Relaxed structures: HfS3 on MgAl2Se4

In the stack, the two sheets are strained by up to about 3% to share a cell.

The stack (Al22Hf16Mg11S48Se44), relaxed in r2SCAN+rVV10:
141
Lattice="10.2283 0 0 0.3661 14.153 0 0 0 33.0074" pbc="T T F"
Se 10.213 0.007 7.018
Se 6.528 1.292 7.02
Se 2.841 2.579 7.018
Se 9.386 3.866 7.017
Se 5.697 5.151 7.02
Se 2.011 6.44 7.018
Se 8.555 7.725 7.017
Se 4.867 9.011 7.018
Se 1.181 10.299 7.018
Se 7.724 11.585 7.02
Se 4.037 12.87 7.019
Al 2.179 0.429 8.062
Al 8.722 1.718 8.065
Al 5.035 3.001 8.067
Al 1.352 4.291 8.067
Al 7.893 5.575 8.059
Al 4.205 6.862 8.064
Al 0.521 8.149 8.069
Al 7.062 9.434 8.063
Al 3.375 10.721 8.064
Al 9.921 12.009 8.066
Al 6.232 13.295 8.067
Se 2.208 0.42 10.35
Se 7.926 5.567 10.347
Se 8.75 1.704 10.354
Se 5.067 2.994 10.355
Se 1.373 4.277 10.355
Se 4.233 6.849 10.352
Se 0.549 8.14 10.357
Se 7.082 9.424 10.352
Se 3.405 10.704 10.352
Se 9.95 12.002 10.355
Se 6.258 13.289 10.355
Mg 0.007 0.007 11.8
Mg 6.546 1.292 11.802
Mg 2.859 2.574 11.786
Mg 9.384 3.86 11.793
Mg 5.729 5.16 11.775
Mg 2.035 6.428 11.803
Mg 8.558 7.725 11.782
Mg 4.875 8.999 11.8
Mg 1.199 10.303 11.806
Mg 7.738 11.581 11.78
Mg 4.043 12.86 11.777
Se 4.336 0.862 13.222
Se 0.649 2.164 13.221
Se 7.187 3.443 13.234
Se 3.519 4.725 13.221
Se 10.043 6.016 13.22
Se 6.364 7.301 13.231
Se 2.671 8.589 13.223
Se 9.215 9.876 13.224
Se 5.532 11.16 13.224
Se 1.846 12.454 13.223
Se 8.389 13.733 13.229
Al 4.366 0.851 15.51
Al 0.678 2.148 15.508
Al 7.221 3.428 15.522
Al 3.538 4.713 15.508
Al 10.07 6.005 15.507
Al 6.394 7.286 15.52
Al 2.707 8.578 15.51
Al 9.241 9.864 15.512
Al 5.561 11.148 15.513
Al 1.878 12.441 15.51
Al 8.414 13.722 15.517
Se 2.876 2.563 16.549
Se 2.04 6.426 16.54
Se 1.212 10.291 16.545
Se 0.02 0 16.552
Se 6.557 1.276 16.57
Se 9.416 3.859 16.562
Se 5.73 5.134 16.568
Se 8.587 7.717 16.568
Se 4.899 8.993 16.56
Se 7.754 11.574 16.569
Se 4.069 12.853 16.56
S 2.107 2.809 20.141
S 5.146 2.847 20.105
S 7.218 2.808 20.11
S 10.262 2.832 20.122
S 7.304 6.336 20.107
S 5.233 6.395 20.121
S 10.362 6.38 20.097
S 2.283 9.874 20.113
S 5.324 9.937 20.137
S 7.395 9.872 20.104
S 10.44 9.923 20.128
S 2.365 13.422 20.096
S 7.493 13.421 20.107
S 5.42 13.466 20.123
S 2.205 6.337 20.152
S 10.521 13.451 20.15
Hf 1.025 1.052 21.694
Hf 6.14 1.058 21.684
Hf 1.107 4.592 21.695
Hf 6.226 4.596 21.683
Hf 1.204 8.13 21.691
Hf 6.322 8.134 21.688
Hf 1.304 11.667 21.691
Hf 6.42 11.673 21.688
S 3.582 1.055 22.583
S 8.694 1.056 22.584
S 3.672 4.593 22.585
S 8.784 4.594 22.582
S 3.764 8.133 22.585
S 8.878 8.131 22.582
S 3.857 11.671 22.583
S 8.971 11.668 22.585
S 1.071 2.823 23.558
S 6.185 2.826 23.55
S 1.161 6.363 23.557
S 6.278 6.364 23.552
S 1.255 9.901 23.556
S 6.371 9.903 23.553
S 1.348 13.438 23.557
S 6.462 13.443 23.552
Hf 3.631 2.822 24.449
Hf 8.744 2.823 24.448
Hf 3.722 6.361 24.448
Hf 8.836 6.361 24.449
Hf 3.814 9.9 24.449
Hf 8.928 9.899 24.449
Hf 3.905 13.438 24.449
Hf 9.019 13.437 24.448
S 4.627 1.035 26.013
S 9.74 1.034 26.013
S 2.554 1.071 26.023
S 7.667 1.071 26.021
S 2.645 4.609 26.021
S 4.718 4.573 26.013
S 7.758 4.609 26.021
S 9.831 4.573 26.013
S 2.737 8.147 26.023
S 4.81 8.111 26.013
S 7.85 8.147 26.022
S 9.923 8.111 26.013
S 4.901 11.649 26.013
S 10.014 11.649 26.013
S 2.828 11.685 26.023
S 7.941 11.685 26.021
